Relaxed surfaces of WCoB (Pnma)

Miller indices refer to the conventional cell with roughly a = 5.7 Å, b = 3.2 Å, c = 6.6 Å. A slab's termination, or an adsorbate's site, needn't be the most stable one. Unless it was free, the lattice is the bulk crystal's, which may come from another functional.

A (210) slab (16 B, 16 Co and 16 W atoms), relaxed in RPBE:
48
Lattice="6.6512 0 0 0 8.7111 0 0 0 22.4694" pbc="T T F"
B 5.824 2.244 7.48
B 4.152 6.6 7.48
W 4.532 4.335 7.732
W 5.445 8.69 7.732
Co 3.77 1.907 7.928
Co 6.207 6.262 7.928
Co 0.373 3.888 8.058
Co 2.952 8.243 8.058
W 1.149 1.447 8.443
B 2.419 3.47 8.394
W 2.177 5.803 8.443
B 0.907 7.826 8.394
B 4.151 0.416 9.554
B 5.826 4.771 9.554
W 5.499 2.416 9.783
W 4.478 6.772 9.783
Co 3.715 4.276 10.073
Co 6.262 8.632 10.073
Co 2.952 1.967 10.227
Co 0.373 6.322 10.227
W 1.174 3.849 10.551
W 2.152 8.205 10.551
B 0.847 1.499 10.754
B 2.479 5.854 10.754
B 4.172 2.857 11.716
B 5.804 7.212 11.716
W 4.499 0.507 11.918
W 5.477 4.862 11.918
Co 6.278 2.389 12.242
Co 3.699 6.744 12.242
Co 0.389 0.079 12.397
Co 2.936 4.435 12.397
W 2.173 1.939 12.686
W 1.152 6.295 12.686
B 0.825 3.94 12.915
B 2.501 8.296 12.915
W 4.474 2.908 14.027
W 5.502 7.264 14.027
B 5.744 0.885 14.076
B 4.233 5.241 14.076
Co 3.699 0.468 14.411
Co 6.278 4.823 14.411
Co 0.444 2.449 14.542
Co 2.881 6.804 14.542
W 1.207 0.021 14.738
W 2.119 4.376 14.738
B 2.499 2.112 14.989
B 0.827 6.467 14.989

A (210) slab with H added as an adsorbate (16 B, 16 Co, 1 H and 16 W atoms), relaxed in RPBE with the first 24 atoms held:
49
Lattice="6.6512 0 0 0 8.7111 0 0 0 22.4694" pbc="T T F"
B 5.824 2.244 6.23
B 4.152 6.6 6.23
W 4.532 4.335 6.482
W 5.445 8.69 6.482
Co 3.77 1.907 6.678
Co 6.207 6.262 6.678
Co 0.373 3.888 6.808
Co 2.952 8.243 6.808
B 2.419 3.47 7.144
B 0.907 7.826 7.144
W 1.149 1.447 7.193
W 2.177 5.803 7.193
B 4.151 0.416 8.304
B 5.826 4.771 8.304
W 5.499 2.416 8.533
W 4.478 6.772 8.533
Co 3.715 4.276 8.823
Co 6.262 8.632 8.823
Co 2.952 1.967 8.977
Co 0.373 6.322 8.977
W 1.174 3.849 9.301
W 2.152 8.205 9.301
B 0.847 1.499 9.504
B 2.479 5.854 9.504
B 4.167 2.857 10.473
B 5.804 7.214 10.46
W 4.502 0.519 10.673
W 5.482 4.864 10.668
Co 6.285 2.389 11.004
Co 3.699 6.748 10.996
Co 0.388 0.074 11.137
Co 2.945 4.435 11.146
W 2.161 1.937 11.432
W 1.151 6.29 11.44
B 0.825 3.943 11.677
B 2.503 8.301 11.661
B 5.762 0.899 12.79
W 4.48 2.935 12.79
B 4.232 5.279 12.782
W 5.507 7.283 12.771
Co 3.711 0.487 13.154
Co 6.289 4.856 13.207
Co 0.443 2.474 13.341
Co 2.886 6.831 13.293
W 1.213 0.04 13.478
W 2.145 4.404 13.48
B 2.502 2.131 13.731
B 0.837 6.497 13.747
H 5.899 3.446 14.116

A (210) slab with H added as an adsorbate (16 B, 16 Co, 1 H and 16 W atoms), relaxed in RPBE with the first 24 atoms held:
49
Lattice="6.6512 0 0 0 8.7111 0 0 0 22.4694" pbc="T T F"
B 5.824 2.244 6.23
B 4.152 6.6 6.23
W 4.532 4.335 6.482
W 5.445 8.69 6.482
Co 3.77 1.907 6.678
Co 6.207 6.262 6.678
Co 0.373 3.888 6.808
Co 2.952 8.243 6.808
B 2.419 3.47 7.144
B 0.907 7.826 7.144
W 1.149 1.447 7.193
W 2.177 5.803 7.193
B 4.151 0.416 8.304
B 5.826 4.771 8.304
W 5.499 2.416 8.533
W 4.478 6.772 8.533
Co 3.715 4.276 8.823
Co 6.262 8.632 8.823
Co 2.952 1.967 8.977
Co 0.373 6.322 8.977
W 1.174 3.849 9.301
W 2.152 8.205 9.301
B 0.847 1.499 9.504
B 2.479 5.854 9.504
B 4.172 2.86 10.466
B 5.809 7.212 10.46
W 4.504 0.514 10.666
W 5.481 4.864 10.67
Co 6.286 2.39 11.01
Co 3.704 6.748 10.993
Co 0.39 0.077 11.133
Co 2.942 4.442 11.148
W 2.167 1.943 11.436
W 1.156 6.291 11.438
B 0.816 3.947 11.674
B 2.506 8.301 11.658
B 5.764 0.909 12.792
W 4.461 2.927 12.771
B 4.242 5.257 12.835
W 5.502 7.284 12.765
Co 3.713 0.481 13.154
Co 6.275 4.849 13.211
Co 2.884 6.815 13.287
Co 0.439 2.464 13.352
W 1.21 0.04 13.474
W 2.134 4.389 13.491
B 2.514 2.113 13.732
B 0.828 6.514 13.728
H 0.388 3.847 14.38
